Relaxed structures: P63/mmc Zr2N2S(0001) on I41/amd ThSiO4(100)

4 cells of Zr2N2S(0001) on 1 of ThSiO4(100), with [1-100] along [001]; the film is strained by +1.2% and −1.4% in the plane and +0.2% along its normal. The learned potential PET-MAD placed the film on the substrate, for up to three pairs of terminations. DFT then relaxed up to 6 Å on each side of the interface, with the rest of the substrate held and the rest of the film rigid, and the same atoms of each slab alone.

The interface (32 N, 48 O, 16 S, 12 Si, 12 Th and 32 Zr atoms), relaxed in r2SCAN+rVV10:
152
Lattice="6.3307 0 0 0 7.1245 0 0 0 60.48" pbc="T T F"
O 5.184 3.557 7.318
O 5.887 7.122 7.315
O 3.647 1.237 8.416
O 1.098 2.316 8.413
Si 0.012 3.557 8.43
O 1.097 4.799 8.41
O 3.648 5.877 8.412
Si 4.732 7.12 8.431
Th 3.281 3.558 8.512
Th 1.461 7.118 8.512
O 5.36 3.561 9.786
O 5.721 7.122 9.783
O 2.652 3.563 10.767
O 2.095 7.12 10.767
O 4.195 1.256 12.036
O 0.554 2.298 12.037
Si 1.593 3.56 12.023
Th 4.765 3.557 12.039
O 0.553 4.82 12.039
O 4.195 5.859 12.037
Si 3.154 7.119 12.022
Th 6.312 7.122 12.037
O 2.121 0 13.288
O 2.627 3.562 13.288
O 5.792 0 14.329
O 5.287 3.562 14.329
Th 1.583 0 15.589
Si 4.748 0 15.589
O 3.704 1.261 15.589
O 1.044 2.302 15.589
Si 0 3.562 15.589
Th 3.165 3.562 15.589
O 1.044 4.823 15.589
O 3.704 5.864 15.589
O 5.792 0 16.85
O 5.287 3.562 16.85
O 2.121 0 17.891
O 2.627 3.562 17.891
Th 0 0 19.152
Si 3.165 0 19.152
O 4.21 1.261 19.152
O 0.539 2.302 19.152
Si 1.583 3.562 19.152
Th 4.748 3.562 19.152
O 0.539 4.823 19.152
O 4.21 5.864 19.152
O 2.121 0 20.412
O 2.627 3.562 20.412
O 5.792 0 21.453
O 5.287 3.562 21.453
Th 1.573 0 22.707
Si 4.753 0 22.726
O 3.705 1.259 22.71
O 1.027 2.305 22.73
Th 3.161 3.562 22.689
Si 6.31 3.562 22.737
O 1.027 4.819 22.73
O 3.705 5.865 22.71
O 5.799 0 23.985
O 5.246 3.562 23.991
O 2.164 0 24.976
O 2.63 3.562 24.97
O 0.453 2.301 26.116
Si 1.484 3.562 26.13
O 0.453 4.822 26.116
Si 3.229 -0.001 26.202
Th 0.064 -0.001 26.329
O 4.263 1.26 26.256
Th 4.679 3.562 26.31
O 4.263 5.863 26.256
O 2.172 0 27.429
O 2.453 3.562 27.416
N 6.221 -0.001 28.913
N 6.135 3.562 28.944
N 3.283 1.784 29.266
N 3.283 5.34 29.267
Zr 2.17 0 29.522
Zr 2.154 3.562 29.491
Zr 5.274 1.782 29.746
Zr 5.274 5.341 29.746
S 1.085 1.785 31.452
S 1.085 5.339 31.452
S 4.258 0 31.585
S 4.254 3.562 31.588
Zr 2.139 0 33.415
Zr 5.298 1.782 33.426
Zr 2.139 3.562 33.413
Zr 5.298 5.342 33.426
N 0.052 0 33.858
N 3.195 1.78 33.867
N 0.052 3.562 33.86
N 3.195 5.344 33.867
N 2.118 0 35.602
N 5.283 1.781 35.602
N 2.118 3.562 35.602
N 5.283 5.343 35.602
Zr 3.191 1.78 36.048
Zr 0.026 3.561 36.048
Zr 3.191 5.343 36.048
Zr 0.026 7.124 36.048
S 1.067 1.779 37.946
S 4.232 3.56 37.946
S 1.067 5.341 37.946
S 4.232 7.122 37.946
Zr 3.19 1.779 39.844
Zr 0.025 3.56 39.844
Zr 3.19 5.341 39.844
Zr 0.025 7.122 39.844
N 5.282 1.779 40.29
N 2.117 3.56 40.29
N 5.282 5.341 40.29
N 2.117 7.122 40.29
N 3.205 1.779 42.033
N 0.04 3.56 42.033
N 3.205 5.341 42.033
N 0.04 7.122 42.033
Zr 5.298 1.78 42.479
Zr 2.132 3.561 42.479
Zr 5.298 5.342 42.479
Zr 2.132 7.123 42.479
S 1.091 1.78 44.378
S 4.257 3.561 44.378
S 1.091 5.342 44.378
S 4.257 7.123 44.378
Zr 2.133 -0.001 46.276
Zr 5.298 1.78 46.276
Zr 2.133 3.561 46.276
Zr 5.298 5.343 46.276
N 0.041 -0.001 46.722
N 3.206 1.781 46.722
N 0.041 3.562 46.722
N 3.206 5.343 46.722
N 2.118 0 48.465
N 5.283 1.781 48.465
N 2.118 3.562 48.465
N 5.283 5.343 48.465
Zr 0.023 -0.001 48.901
Zr 3.189 1.78 48.901
Zr 0.023 3.562 48.901
Zr 3.189 5.343 48.901
S 1.068 1.779 50.798
S 4.234 3.56 50.798
S 1.068 5.341 50.798
S 4.234 7.122 50.798
Zr 3.193 1.78 52.673
Zr 0.028 3.561 52.673
Zr 3.193 5.342 52.673
Zr 0.028 7.123 52.673
N 2.125 0.001 53.212
N 5.291 1.782 53.212
N 2.125 3.563 53.212
N 5.291 5.344 53.212

The slab of I41/amd ThSiO4(100) alone (48 O, 12 Si and 12 Th atoms), relaxed in r2SCAN+rVV10:
72
Lattice="6.3307 0 0 0 7.1245 0 0 0 33.6" pbc="T T F"
O 5.184 3.557 6.747
O 5.887 7.122 6.744
O 3.647 1.237 7.845
O 1.098 2.316 7.842
O 1.097 4.799 7.839
O 3.648 5.877 7.841
Si 0.012 3.557 7.859
Th 3.281 3.558 7.941
Th 1.461 7.118 7.941
Si 4.732 7.12 7.859
O 5.36 3.561 9.215
O 5.721 7.122 9.212
O 2.652 3.563 10.196
O 2.095 7.12 10.196
O 4.195 1.256 11.465
O 0.554 2.298 11.466
Si 1.593 3.56 11.452
Th 4.765 3.557 11.468
O 0.553 4.82 11.468
O 4.195 5.859 11.466
Si 3.154 7.119 11.451
Th 6.312 7.122 11.466
O 2.121 0 12.717
O 2.627 3.562 12.717
O 5.792 0 13.758
O 5.287 3.562 13.758
Th 1.583 0 15.018
Si 4.748 0 15.018
O 3.704 1.261 15.018
O 1.044 2.302 15.018
Si 0 3.562 15.018
Th 3.165 3.562 15.018
O 1.044 4.823 15.018
O 3.704 5.864 15.018
O 5.792 0 16.279
O 5.287 3.562 16.279
O 2.121 0 17.32
O 2.627 3.562 17.32
Th 0 0 18.581
Si 3.165 0 18.581
O 4.21 1.261 18.581
O 0.539 2.302 18.581
Si 1.583 3.562 18.581
Th 4.748 3.562 18.581
O 0.539 4.823 18.581
O 4.21 5.864 18.581
O 2.121 0 19.841
O 2.627 3.562 19.841
O 5.792 0 20.882
O 5.287 3.562 20.882
Th 1.602 0 22.135
O 3.721 1.262 22.145
O 1.027 2.3 22.145
Th 3.146 3.562 22.135
O 1.027 4.824 22.145
O 3.721 5.862 22.145
Si 4.764 0 22.154
Si 6.315 3.562 22.154
O 5.822 -0.001 23.413
O 5.257 3.562 23.413
O 2.209 -0.001 24.403
O 2.539 3.562 24.403
Th 0.127 0 25.679
Th 4.621 3.562 25.679
Si 3.189 0 25.753
O 4.271 1.24 25.783
O 0.477 2.321 25.783
Si 1.559 3.562 25.753
O 0.477 4.803 25.783
O 4.271 5.883 25.783
O 2.039 -0.001 26.875
O 2.71 3.562 26.875

The strained slab of P63/mmc Zr2N2S(0001) alone (32 N, 16 S and 32 Zr atoms), relaxed in r2SCAN+rVV10:
80
Lattice="6.3307 0 0 0 7.1245 0 0 0 38.4" pbc="T T F"
N 0.021 0 7.16
N 3.186 1.781 7.16
N 0.021 3.563 7.16
N 3.186 5.344 7.16
Zr 2.124 0 7.68
Zr 5.289 1.781 7.68
Zr 2.124 3.563 7.68
Zr 5.29 5.344 7.68
S 4.238 0 9.559
S 1.073 1.781 9.559
S 4.238 3.562 9.559
S 1.073 5.343 9.559
Zr 2.117 0 11.453
Zr 5.283 1.781 11.453
Zr 2.117 3.562 11.453
Zr 5.283 5.343 11.452
N 0.023 -0.001 11.898
N 3.188 1.781 11.898
N 0.023 3.562 11.898
N 3.188 5.343 11.898
N 2.1 0 13.636
N 5.266 1.781 13.636
N 2.1 3.562 13.636
N 5.266 5.343 13.636
Zr 3.174 1.78 14.082
Zr 0.008 3.561 14.082
Zr 3.174 5.342 14.082
Zr 0.008 7.123 14.082
S 1.049 1.779 15.98
S 4.215 3.56 15.98
S 1.049 5.341 15.98
S 4.215 7.122 15.98
Zr 3.173 1.779 17.878
Zr 0.007 3.56 17.878
Zr 3.173 5.341 17.878
Zr 0.007 7.122 17.878
N 5.265 1.779 18.323
N 2.099 3.56 18.323
N 5.265 5.341 18.323
N 2.099 7.122 18.323
N 3.188 1.778 20.067
N 0.022 3.56 20.067
N 3.188 5.341 20.067
N 0.022 7.122 20.067
Zr 5.28 1.78 20.513
Zr 2.115 3.561 20.513
Zr 5.28 5.342 20.513
Zr 2.115 7.123 20.513
S 1.074 1.78 22.412
S 4.239 3.561 22.412
S 1.074 5.342 22.412
S 4.239 7.123 22.412
Zr 5.281 1.78 24.31
Zr 2.116 3.561 24.31
Zr 5.281 5.343 24.31
Zr 2.116 7.124 24.31
N 0.023 -0.001 24.756
N 3.189 1.78 24.756
N 0.023 3.562 24.756
N 3.189 5.343 24.756
N 2.1 0 26.499
N 5.266 1.781 26.499
N 2.1 3.562 26.499
N 5.266 5.343 26.499
Zr 3.171 1.78 26.934
Zr 0.006 3.561 26.934
Zr 3.171 5.343 26.934
Zr 0.006 7.124 26.934
S 1.051 1.779 28.831
S 4.216 3.56 28.831
S 1.051 5.341 28.831
S 4.216 7.122 28.831
Zr 3.176 1.78 30.707
Zr 0.01 3.561 30.707
Zr 3.176 5.342 30.707
Zr 0.01 7.123 30.707
N 2.108 0.001 31.246
N 5.274 1.782 31.246
N 2.108 3.563 31.246
N 5.274 5.344 31.246
